Relaxed surfaces of HfTi3N (C2/m)

Miller indices refer to the conventional cell with roughly a = 10.5 Å, b = 6.0 Å, c = 4.9 Å, beta = 90.0°. A slab's termination, or an adsorbate's site, needn't be the most stable one. Unless it was free, the lattice is the bulk crystal's, which may come from another functional.

A (100) slab (6 Hf, 6 N and 18 Ti atoms), relaxed in r2SCAN:
30
Lattice="4.8276 0 0 0 6.0223 0 0 0 29.2862" pbc="T T F"
Hf 3.659 0 7.535
Ti 3.695 3.011 7.67
Ti 1.2 1.51 8.539
Ti 1.2 4.513 8.539
N 0.018 0 9.307
N 0.033 3.011 9.305
Ti 3.659 1.519 10.106
Ti 3.659 4.503 10.106
Ti 1.271 3.011 11.004
Hf 1.293 0 11.124
Hf 3.581 3.011 12.834
Ti 3.606 0 12.942
Ti 1.211 1.489 13.847
Ti 1.211 4.533 13.847
N 0.037 0 14.643
N 0.037 3.011 14.643
Ti 3.69 1.489 15.439
Ti 3.69 4.533 15.439
Ti 1.296 0 16.345
Hf 1.32 3.011 16.452
Hf 3.609 0 18.162
Ti 3.631 3.011 18.282
Ti 1.242 1.519 19.181
Ti 1.242 4.503 19.181
N 0.056 0 19.979
N 0.041 3.011 19.981
Ti 3.702 1.51 20.747
Ti 3.702 4.513 20.747
Ti 1.207 3.011 21.617
Hf 1.243 0 21.752

A (22-1) slab (10 Hf, 10 N and 30 Ti atoms), relaxed in r2SCAN:
50
Lattice="6.1301 0 0 -2.9 11.0037 0 0 0 24.7183" pbc="T T F"
N 3.158 6.774 7.644
Hf -1.4 8.274 7.617
N 4.621 1.259 7.661
Ti -0.054 2.732 7.698
Ti 3.166 2.703 7.703
Ti 1.723 8.246 7.696
Hf 1.639 5.238 7.975
Ti 0.28 10.807 7.988
Ti 4.62 5.29 8.053
Ti 3.162 10.823 8.057
Ti 4.66 1.485 9.843
Hf 1.554 1.557 9.892
Ti 0.012 7.008 9.869
Ti 3.241 6.978 9.855
N 6.109 0.001 10.083
N 4.663 5.506 10.068
Ti 3.192 4.009 10.183
Ti -0.039 4.041 10.277
Ti -1.47 9.524 10.291
Hf 1.646 9.46 10.265
Ti 0.065 0.214 12.142
Ti -1.405 5.725 12.102
Ti 2.957 0.243 12.227
Hf 1.609 5.789 12.182
N 0.029 4.244 12.359
N -1.421 9.745 12.359
Hf 4.579 2.698 12.536
Ti 3.232 8.244 12.492
Ti 1.463 2.762 12.616
Ti -0.007 8.274 12.576
Ti 0.097 4.446 14.441
Ti -1.372 9.967 14.427
Ti 2.996 4.478 14.535
Hf 1.642 10.031 14.454
N 1.526 2.981 14.65
N 0.079 8.487 14.636
Ti 0.046 1.479 14.849
Hf -1.496 6.93 14.826
Ti 2.948 1.509 14.863
Ti 1.529 7.002 14.875
Ti 1.568 3.197 16.666
Hf 4.549 3.249 16.743
Ti 0.127 8.668 16.661
Ti 3.008 8.684 16.731
Ti 4.466 0.242 17.022
Ti 0.113 5.755 17.02
Ti 3.022 5.784 17.015
Hf 1.458 0.213 17.101
N 3.03 1.713 17.074
N 1.567 7.229 17.057

A (401) slab (10 Hf, 10 N and 30 Ti atoms), relaxed in r2SCAN:
50
Lattice="6.0223 0 0 3.0112 11.0009 0 0 0 24.8637" pbc="T T F"
Ti 6.022 1.376 7.645
Hf 3.011 1.448 7.706
Ti 4.516 7.072 7.73
Ti 7.529 7.072 7.73
N 3.011 8.444 7.67
N 6.022 8.458 7.693
Hf 6.022 4.478 7.905
Ti 4.504 9.838 7.987
Ti 7.54 9.838 7.987
Ti 3.011 4.531 8.052
Ti 1.529 2.804 9.909
Ti 4.493 2.804 9.909
Ti 3.011 8.148 9.873
Hf 6.022 8.208 9.994
N 3.011 4.242 10.105
N 6.022 4.239 10.063
Hf 6.022 0.251 10.239
Ti 4.507 5.646 10.23
Ti 7.538 5.646 10.23
Ti 3.011 0.297 10.323
Ti 3.011 3.926 12.168
Hf 6.022 3.952 12.261
Ti 4.537 9.588 12.315
Ti 7.508 9.588 12.315
N 0 0 12.432
N 3.011 0 12.432
Ti 1.525 1.413 12.549
Ti 4.497 1.413 12.549
Hf 3.011 7.048 12.603
Ti 6.022 7.075 12.695
Ti 6.022 10.704 14.541
Ti 1.495 5.355 14.634
Ti 4.527 5.355 14.634
Hf 3.011 10.749 14.625
N 3.011 6.762 14.801
N 6.022 6.759 14.759
Hf 3.011 2.793 14.869
Ti 6.022 2.853 14.99
Ti 4.54 8.197 14.955
Ti 7.504 8.197 14.955
Ti 6.022 6.47 16.811
Ti 1.493 1.163 16.877
Ti 4.529 1.163 16.877
Hf 3.011 6.523 16.959
Ti 1.505 3.929 17.134
Ti 4.518 3.929 17.134
N 3.011 2.543 17.17
N 6.022 2.557 17.194
Ti 3.011 9.625 17.219
Hf 6.022 9.553 17.157

A (001) slab (6 Hf, 6 N and 18 Ti atoms), relaxed in r2SCAN:
30
Lattice="6.0223 0 0 3.0112 5.3395 0 0 0 27.2065" pbc="T T F"
Hf 3.011 3.521 7.547
Ti 1.533 0.738 7.625
Ti 4.49 0.738 7.625
Ti 6.022 3.636 7.644
N 3.011 0.001 8.812
N 6.022 0.004 8.77
Ti 3.011 1.721 9.983
Hf 6.022 1.819 10.027
Ti 4.528 4.558 9.954
Ti 7.517 4.558 9.954
Hf 3.011 3.559 12.343
Ti 1.52 0.827 12.431
Ti 4.502 0.827 12.431
Ti 6.022 3.661 12.379
N 3.011 0.033 13.603
N 6.022 0.033 13.603
Ti 3.011 1.745 14.828
Ti 4.531 4.579 14.775
Ti 7.513 4.579 14.775
Hf 6.022 1.848 14.863
Hf 3.011 3.588 17.18
Ti 6.022 3.685 17.224
Ti 1.517 0.848 17.253
Ti 4.506 0.848 17.253
N 3.011 0.066 18.394
N 6.022 0.062 18.437
Ti 3.011 1.77 19.562
Ti 4.544 4.669 19.581
Ti 7.501 4.669 19.581
Hf 6.022 1.885 19.66
